Relaxed structures from a DFT study of one S atom on free-standing pristine monolayer h-BN

They can include metastable forms, forms that only their symmetry keeps from distorting, and reference structures, such as a clean host or a free molecule. Many lattices were held, and may come from another functional. Learned potentials proposed many of the starting structures, and made any amorphous part.

A sheet (36 B, 36 N and 1 S atoms), relaxed in r2SCAN+rVV10:
73
Lattice="14.9898 0 0 -7.4949 12.9816 0 0 0 14" pbc="T T F"
N 3.749 0.721 5.91
N 6.245 0.721 5.891
N 8.741 0.721 5.915
B 2.504 1.444 5.948
B 4.997 1.443 5.897
B 7.493 1.443 5.9
N 2.499 2.886 5.94
N 4.996 2.885 5.895
N 7.494 2.885 5.899
N 9.99 2.886 5.945
B 1.253 3.611 5.95
B 3.748 3.607 5.909
B 6.245 3.606 5.893
B 8.742 3.607 5.914
N -1.25 5.048 5.933
N 3.747 5.049 5.896
N 6.245 5.049 5.892
N 8.743 5.049 5.901
N 1.249 5.05 5.912
N 11.241 5.05 5.917
B -2.5 5.77 5.915
B 0 5.77 5.913
B 2.499 5.77 5.897
B 4.996 5.77 5.893
B 7.494 5.77 5.896
B 9.991 5.771 5.903
N -2.499 7.212 5.895
N -0.001 7.212 5.893
N 2.497 7.212 5.89
N 4.996 7.211 5.899
N 7.494 7.212 5.9
N 9.993 7.212 5.894
B -3.748 7.933 5.893
B -1.25 7.933 5.89
B 1.248 7.933 5.89
B 3.746 7.932 5.899
B 6.245 7.932 5.914
B 8.743 7.932 5.902
N -3.748 9.376 5.893
N -1.25 9.376 5.884
N 1.248 9.376 5.891
N 3.746 9.374 5.913
N 6.245 9.374 5.945
N 8.744 9.374 5.915
B -4.997 10.096 5.914
B -2.499 10.097 5.889
B -0.001 10.097 5.889
B 2.497 10.096 5.912
N -4.998 11.54 5.93
N -2.5 11.539 5.891
N -0.001 11.539 5.893
N 2.498 11.54 5.932
B -3.747 12.261 5.911
B -1.25 12.261 5.89
B 1.247 12.261 5.914
N 1.255 0.721 5.998
N 11.234 0.721 6.002
B 9.986 1.444 5.954
N 0.003 2.891 6
N 12.487 2.891 6.002
B -1.25 3.61 5.987
B 11.237 3.611 5.954
B 4.994 10.091 5.953
B 7.496 10.091 5.955
N 4.992 11.533 6.004
N 7.498 11.533 6.004
B -6.244 12.258 5.986
B 3.743 12.259 5.988
B 0.04 1.466 6.122
B 12.45 1.466 6.125
B 6.245 12.213 6.13
N 13.74 0.722 6.236
S 13.737 0.721 8.115

A sheet (36 B, 36 N and 1 S atoms), relaxed in r2SCAN+rVV10:
73
Lattice="14.9898 0 0 -7.4949 12.9816 0 0 0 14" pbc="T T F"
N 13.077 1.543 5.62
S 0.063 0.331 6.032
B -0.694 1.961 6.111
B 12.239 1.746 6.716
N -0.156 3.039 6.898
N 1.442 0.347 7.062
B 6.506 12.07 7.142
N 11.214 0.789 7.188
N 2.437 2.791 7.215
B 1.179 3.576 7.176
N 5.139 11.578 7.208
B 3.828 12.331 7.232
B 2.51 1.321 7.302
B -1.339 3.716 7.424
N 12.414 2.988 7.496
B 3.701 3.541 7.452
N 1.233 5.013 7.476
N 3.731 4.997 7.516
B 2.492 5.739 7.531
N 3.809 9.388 7.539
B 5.069 10.115 7.528
N 2.584 11.566 7.476
B 9.993 1.454 7.586
N 4.965 2.845 7.624
N 2.521 7.196 7.606
B 3.776 7.928 7.617
B 2.558 10.118 7.561
N 3.747 0.667 7.731
N 8.758 0.716 7.706
B 4.994 1.404 7.738
B 4.983 5.728 7.689
B 0.009 5.765 7.721
N 5.006 7.181 7.718
B 1.285 7.933 7.724
N 1.307 9.382 7.72
B 1.309 12.26 7.652
N 6.254 0.697 7.834
B 7.502 1.425 7.8
N 7.475 2.866 7.848
N 9.973 2.887 7.83
B 6.219 3.574 7.771
N 6.23 5.019 7.825
N -1.256 5.08 7.841
N 6.274 9.353 7.833
N 7.599 11.429 7.786
N 0.06 11.53 7.823
B -6.097 12.083 7.753
B 8.726 3.59 7.944
B 11.212 3.636 7.876
N 0.037 7.206 7.86
B 6.25 7.9 7.896
B 0.054 10.089 7.874
B -1.198 12.24 7.919
B 7.479 5.739 8.026
B 7.536 10.014 8.038
B -3.691 12.224 8.03
N 8.729 5.028 8.111
B -2.493 5.769 8.11
N 7.49 7.185 8.105
B -1.207 7.918 8.074
N -1.191 9.364 8.085
N -2.44 11.517 8.097
N 11.239 5.049 8.17
B 9.987 5.748 8.233
N -2.462 7.203 8.237
B -2.443 10.074 8.21
N -4.915 11.477 8.231
B -3.716 7.903 8.348
B 8.751 7.889 8.282
N 8.768 9.33 8.324
N 10.005 7.186 8.351
N -3.694 9.345 8.38
B -4.948 10.042 8.36
